Relaxed structures from a DFT study of the midpoint of the slip by 1/2[1-11] on (110) in a random bcc W0.5Mo0.5 alloy

They can include metastable forms and reference structures, such as a clean host or a free molecule. Learned potentials proposed many of the starting structures, and made any amorphous part.

The alloy (36 Mo and 36 W atoms), relaxed in r2SCAN with the slip held at 50% of its length:
72
Lattice="7.2977 -5.1603 0 1.8244 10.3206 0 -1.3683 0 13.5992" pbc="T T T"
W 6.847 -3.865 1.258
W 3.185 -1.295 1.283
Mo 5.931 -1.289 1.263
W 2.279 1.288 1.281
Mo 5.016 1.285 1.26
W 7.758 1.288 1.28
W 1.377 3.872 1.279
Mo 4.098 3.874 1.264
Mo 6.85 3.869 1.282
W 5.933 6.45 1.28
Mo 3.184 6.45 1.264
Mo 2.274 9.028 1.269
Mo 5.018 -2.575 3.505
W 1.368 -0.002 3.502
Mo 4.109 -0.001 3.505
Mo 6.84 0.006 3.507
W 0.454 2.585 3.504
W 3.199 2.576 3.504
Mo 5.93 2.581 3.503
W 2.277 5.158 3.507
Mo 5.012 5.157 3.507
W 7.751 5.166 3.506
W 1.372 7.741 3.509
Mo 4.104 7.735 3.51
W 6.842 -3.869 5.737
W 3.197 -1.281 5.734
Mo 5.931 -1.287 5.739
Mo 2.281 1.292 5.735
W 5.02 1.292 5.733
Mo 7.754 1.285 5.738
Mo 1.367 3.87 5.735
Mo 4.102 3.871 5.734
W 6.837 3.864 5.735
Mo 3.192 6.448 5.737
W 5.929 6.451 5.737
W 2.279 9.026 5.739
Mo 5.016 -2.577 7.971
W 1.374 0.003 7.97
Mo 4.107 0.001 7.97
Mo 6.841 0.002 7.969
W 0.457 2.589 7.976
Mo 3.195 2.582 7.967
Mo 5.929 2.576 7.972
W 2.277 5.158 7.975
W 5.018 5.153 7.967
W 7.757 5.162 7.972
Mo 1.365 7.74 7.975
W 4.102 7.737 7.964
W 3.195 -1.289 10.195
Mo 5.932 -1.288 10.201
W -0.456 1.291 10.203
W 2.279 1.296 10.201
Mo 5.023 1.286 10.199
Mo 1.362 3.875 10.204
W 4.102 3.865 10.203
W 6.837 3.871 10.206
Mo 0.455 6.45 10.206
Mo 3.196 6.448 10.197
Mo 5.926 6.45 10.196
W 2.285 9.027 10.203
Mo 5.011 -2.585 12.419
Mo 1.378 0.003 12.442
W 4.097 -0.006 12.426
Mo 6.837 -0.002 12.441
Mo 0.455 2.591 12.446
W 3.192 2.584 12.431
W 5.917 2.567 12.443
W 2.295 5.169 12.43
W 5.025 5.163 12.444
Mo 7.76 5.159 12.425
Mo 1.365 7.738 12.423
W 4.103 7.741 12.447

The alloy (36 Mo and 36 W atoms), relaxed in r2SCAN with the slip held at 50% of its length:
72
Lattice="7.2977 -5.1603 0 1.8244 10.3206 0 0.4561 -1.2901 13.599" pbc="T T T"
W 5.477 -3.868 1.067
Mo 1.825 -1.292 1.083
W 4.559 -1.302 1.086
Mo 7.298 -1.286 1.071
W 0.91 1.301 1.072
W 3.645 1.288 1.08
Mo 6.385 1.284 1.069
W 2.728 3.877 1.09
Mo 5.475 3.861 1.086
Mo 8.217 3.879 1.081
Mo 4.563 6.435 1.07
W 1.826 6.46 1.069
Mo 6.843 -3.875 3.51
W 3.2 -1.294 3.519
Mo 5.934 -1.289 3.522
W 2.281 1.291 3.504
W 5.018 1.275 3.511
Mo 7.756 1.305 3.511
Mo 1.367 3.882 3.519
W 4.102 3.859 3.516
Mo 6.833 3.87 3.525
W 3.189 6.453 3.503
Mo 5.929 6.45 3.51
W 2.282 9.037 3.515
W 5.025 -2.574 5.747
Mo 7.759 -2.579 5.749
W 1.369 0 5.749
W 6.844 0.004 5.741
Mo 3.191 2.579 5.748
Mo 5.927 2.581 5.743
W 8.662 2.573 5.747
Mo 2.281 5.156 5.749
Mo 5.013 5.162 5.745
W 7.751 5.162 5.746
W 4.104 7.736 5.749
Mo 4.105 0.004 5.75
Mo 6.842 -3.867 7.978
W 3.198 -1.289 7.978
Mo 5.935 -1.29 7.976
W 2.282 1.297 7.982
Mo 5.022 1.289 7.975
Mo 7.753 1.29 7.979
Mo 1.366 3.873 7.976
W 4.101 3.865 7.979
W 6.841 3.866 7.977
Mo 3.188 6.449 7.981
W 5.926 6.446 7.972
W 2.282 9.034 7.977
W 5.021 -2.579 10.208
Mo 7.755 -2.578 10.211
W 1.366 0.001 10.215
W 4.108 0.004 10.213
Mo 6.846 -0.002 10.215
Mo 3.187 2.582 10.213
W 5.924 2.575 10.213
W 8.663 2.58 10.213
Mo 2.28 5.16 10.214
Mo 5.018 5.159 10.21
Mo 7.751 5.158 10.209
W 4.107 7.741 10.212
Mo 6.84 -3.869 12.44
Mo 3.193 -1.29 12.443
W 5.928 -1.29 12.442
Mo 2.281 1.292 12.443
W 5.013 1.297 12.448
W 7.755 1.283 12.447
Mo 1.372 3.865 12.442
W 4.104 3.877 12.444
W 6.846 3.864 12.442
Mo 3.191 6.453 12.437
W 5.928 6.451 12.443
Mo 2.281 9.029 12.444

The alloy (36 Mo and 36 W atoms), relaxed in r2SCAN with the slip held at 50% of its length:
72
Lattice="7.2977 -5.1603 0 1.8244 10.3206 0 -0.4561 1.2901 13.5992" pbc="T T T"
W 4.561 -1.292 1.09
Mo 7.294 -1.286 1.084
W 0.913 1.292 1.077
W 3.653 1.288 1.086
Mo 6.385 1.29 1.088
W 2.737 3.868 1.085
Mo 5.478 3.873 1.087
Mo 8.211 3.869 1.086
W 1.822 6.449 1.087
Mo 4.561 6.449 1.084
W 7.298 6.449 1.084
Mo 3.645 9.028 1.083
Mo 6.381 -2.584 3.314
W 2.737 -0.002 3.317
Mo 5.473 0.011 3.323
W 1.818 2.575 3.316
W 4.562 2.586 3.325
Mo 7.307 2.579 3.319
Mo 0.911 5.154 3.316
W 3.643 5.165 3.317
Mo 6.386 5.152 3.319
W 2.743 7.744 3.32
Mo 5.478 7.737 3.317
W 1.823 10.329 3.317
W 5.017 -2.575 5.759
W 1.368 -0.003 5.753
W 4.11 0.005 5.755
Mo 6.845 -0.003 5.763
W 0.454 2.575 5.752
Mo 3.192 2.58 5.756
W 5.935 2.576 5.751
Mo 2.275 5.168 5.754
Mo 5.011 5.153 5.753
W 7.748 5.166 5.753
Mo 1.371 7.745 5.76
Mo 4.108 7.736 5.757
W 6.844 -3.867 7.99
W 3.188 -1.295 7.984
Mo 5.929 -1.286 7.992
W 2.286 1.293 7.988
Mo 5.022 1.291 7.99
Mo 7.753 1.294 7.988
W 1.371 3.878 7.989
Mo 4.107 3.869 7.983
Mo 6.842 3.87 7.988
W 3.187 6.446 7.99
W 5.929 6.443 7.987
Mo 2.278 9.029 7.993
Mo 5.014 -2.581 10.218
W 1.372 0 10.22
W 4.11 0.001 10.216
Mo 6.844 0.001 10.22
W 0.453 2.58 10.221
W 3.194 2.583 10.22
Mo 5.933 2.579 10.221
Mo 2.275 5.161 10.218
W 5.011 5.156 10.219
W 7.752 5.16 10.221
Mo 1.369 7.741 10.219
Mo 4.105 7.74 10.216
Mo 6.84 -3.871 12.454
W 3.194 -1.288 12.456
Mo 5.929 -1.291 12.453
Mo 2.281 1.291 12.452
W 5.017 1.289 12.455
Mo 7.756 1.286 12.454
Mo 1.369 3.872 12.454
W 4.103 3.875 12.457
W 6.843 3.862 12.456
W 5.932 6.446 12.451
W 3.191 6.459 12.454
Mo 2.277 9.032 12.451

The alloy (36 Mo and 36 W atoms), relaxed in r2SCAN with the slip held at 50% of its length:
72
Lattice="7.2977 -5.1603 0 1.8244 10.3206 0 1.3683 0 13.5989" pbc="T T T"
W 4.56 -1.292 1.099
Mo 7.296 -1.289 1.093
W 0.914 1.293 1.095
W 3.65 1.288 1.096
Mo 6.386 1.289 1.099
W 2.737 3.869 1.096
Mo 5.476 3.871 1.1
Mo 8.212 3.872 1.096
Mo 4.56 6.449 1.1
W 1.822 6.45 1.091
W 7.298 6.45 1.095
Mo 3.647 9.027 1.096
Mo 6.384 -2.575 3.324
W 2.742 -0.004 3.327
Mo 5.475 0.003 3.323
Mo 8.215 0.003 3.33
W 1.826 2.582 3.328
W 4.562 2.58 3.333
Mo 7.302 2.582 3.324
W 3.641 5.159 3.329
Mo 6.382 5.157 3.328
W 9.117 5.166 3.322
W 2.736 7.742 3.328
Mo 5.475 7.731 3.33
Mo 7.294 -1.294 5.549
W 4.57 -1.287 5.562
W 0.909 1.287 5.561
Mo 3.653 1.289 5.565
W 6.388 1.29 5.55
Mo 2.736 3.867 5.577
Mo 5.472 3.879 5.554
W 8.216 3.867 5.561
Mo 1.816 6.449 5.564
W 7.301 6.449 5.561
Mo 4.553 6.456 5.56
W 3.65 9.032 5.558
W 5.005 -2.589 7.996
Mo 7.759 -2.581 7.995
W 1.376 0.005 7.996
W 4.108 -0.004 8.001
Mo 6.841 -0.004 7.98
W 3.19 2.585 8.008
Mo 5.927 2.576 7.987
Mo 8.667 2.582 8
Mo 2.292 5.163 8.009
W 5.015 5.16 7.99
W 7.751 5.162 7.996
Mo 4.103 7.747 8.002
Mo 6.84 -3.87 10.231
W 3.195 -1.291 10.233
W 5.936 -1.289 10.226
Mo 8.663 -1.285 10.226
W 2.278 1.292 10.235
W 5.021 1.291 10.229
Mo 7.758 1.288 10.229
Mo 4.102 3.869 10.232
W 6.834 3.865 10.225
W 9.575 3.87 10.232
Mo 3.195 6.449 10.229
Mo 5.928 6.45 10.233
W 5.019 -2.578 12.461
Mo 7.752 -2.582 12.461
Mo 1.367 -0.003 12.46
Mo 4.106 0.003 12.46
W 6.84 -0.001 12.461
Mo 3.192 2.582 12.457
W 5.929 2.585 12.465
W 8.667 2.571 12.46
Mo 2.282 5.156 12.462
W 5.017 5.169 12.46
W 7.756 5.157 12.461
Mo 4.104 7.743 12.46

The alloy (36 Mo and 36 W atoms), relaxed in r2SCAN with the slip held at 50% of its length:
72
Lattice="7.2977 -5.1603 0 1.8244 10.3206 0 -1.3683 0 13.5988" pbc="T T T"
W 5.473 -3.871 1.107
Mo 1.823 -1.292 1.102
W 4.56 -1.293 1.11
Mo 7.296 -1.289 1.102
W 0.912 1.293 1.099
W 3.651 1.288 1.106
Mo 6.386 1.288 1.101
W 2.738 3.87 1.101
Mo 5.475 3.871 1.103
Mo 8.212 3.871 1.102
W 1.822 6.45 1.099
Mo 4.56 6.45 1.103
Mo 3.65 -2.587 3.342
Mo 6.384 -2.575 3.338
W -0.003 0.006 3.337
W 2.739 -0.004 3.337
Mo 5.475 0.002 3.339
W 1.824 2.583 3.337
W 4.564 2.577 3.339
Mo 7.302 2.58 3.337
Mo 0.913 5.167 3.337
W 3.643 5.159 3.335
Mo 6.384 5.157 3.339
W 2.738 7.741 3.336
W 5.474 -3.871 5.565
W 1.822 -1.292 5.569
W 4.567 -1.283 5.566
Mo 7.299 -1.286 5.57
W 0.911 1.292 5.569
Mo 3.652 1.293 5.569
W 6.387 1.292 5.571
Mo 2.736 3.869 5.57
Mo 5.467 3.87 5.566
W 8.206 3.863 5.567
Mo 1.827 6.448 5.571
Mo 4.561 6.448 5.568
W 3.647 -2.588 7.79
Mo 6.378 -2.583 7.805
W 0 0.006 7.814
W 2.745 0.004 7.796
Mo 5.476 -0.005 7.806
W 1.823 2.585 7.803
Mo 4.567 2.583 7.806
Mo 7.305 2.581 7.797
Mo 0.907 5.165 7.791
W 3.639 5.158 7.807
W 6.381 5.151 7.797
Mo 2.747 7.747 7.806
W 3.198 -1.294 10.23
Mo 5.923 -1.299 10.249
W -0.457 1.291 10.245
W 2.287 1.285 10.23
Mo 5.026 1.287 10.245
Mo 1.371 3.869 10.228
W 4.101 3.869 10.235
W 6.844 3.877 10.232
Mo 5.919 6.447 10.234
Mo 0.451 6.454 10.238
Mo 3.184 6.454 10.244
W 2.287 9.039 10.249
Mo 5.015 -2.582 12.473
Mo 1.372 0.002 12.474
W 4.104 0 12.474
Mo 6.846 -0.006 12.468
Mo 0.459 2.581 12.467
W 3.191 2.586 12.474
W 5.93 2.572 12.471
W 2.278 5.169 12.467
W 5.02 5.157 12.473
Mo 7.75 5.161 12.474
Mo 1.364 7.743 12.468
W 4.106 7.74 12.474

The alloy (36 Mo and 36 W atoms), relaxed in r2SCAN with the slip held at 50% of its length:
72
Lattice="7.2977 -5.1603 0 1.8244 10.3206 0 0.4561 -1.2901 13.5991" pbc="T T T"
W 5.474 -3.872 1.119
Mo 1.818 -1.29 1.112
W 4.559 -1.293 1.119
Mo 7.295 -1.287 1.117
W 0.915 1.291 1.113
W 3.653 1.288 1.113
Mo 6.385 1.289 1.114
W 2.737 3.87 1.11
Mo 5.475 3.871 1.115
Mo 8.21 3.872 1.111
W 1.825 6.448 1.106
Mo 4.562 6.449 1.119
W 7.293 -5.154 3.345
Mo 3.65 -2.585 3.347
Mo 6.384 -2.577 3.345
W 2.741 -0.004 3.344
Mo 5.477 0.002 3.346
Mo 8.212 0.005 3.346
W 1.825 2.583 3.342
W 4.563 2.578 3.345
Mo 7.301 2.58 3.34
W 3.644 5.159 3.343
Mo 6.384 5.155 3.348
W 2.735 7.742 3.345
W 5.471 -3.869 5.579
W 1.824 -1.294 5.58
W 4.567 -1.283 5.58
Mo 7.302 -1.288 5.581
W 0.913 1.289 5.58
Mo 3.649 1.293 5.576
W 6.388 1.292 5.577
Mo 2.735 3.87 5.58
Mo 5.469 3.871 5.578
W 8.205 3.863 5.578
Mo 1.826 6.447 5.58
Mo 4.56 6.45 5.582
W 7.297 -5.158 7.807
W 3.648 -2.583 7.808
Mo 6.385 -2.58 7.811
W 2.743 0.004 7.812
Mo 5.478 0.002 7.807
Mo 8.206 0.002 7.808
W 1.826 2.587 7.815
Mo 4.566 2.58 7.804
Mo 7.299 2.576 7.809
W 3.644 5.16 7.813
W 6.384 5.156 7.807
Mo 2.734 7.738 7.813
Mo 5.469 -3.877 10.047
W 1.828 -1.284 10.035
W 4.569 -1.28 10.042
Mo 7.297 -1.302 10.037
W 0.91 1.275 10.05
W 3.653 1.303 10.044
Mo 6.391 1.293 10.049
Mo 2.732 3.872 10.035
W 5.465 3.87 10.042
W 8.205 3.864 10.039
Mo 1.824 6.449 10.047
Mo 4.563 6.457 10.049
Mo 6.839 -3.872 12.493
Mo 3.195 -1.293 12.476
W 5.926 -1.29 12.476
Mo 2.282 1.291 12.482
W 5.019 1.295 12.476
W 7.763 1.275 12.485
Mo 1.362 3.864 12.48
W 4.106 3.884 12.474
W 6.841 3.864 12.473
W 5.932 6.449 12.486
Mo 3.194 6.455 12.488
Mo 2.275 9.04 12.472
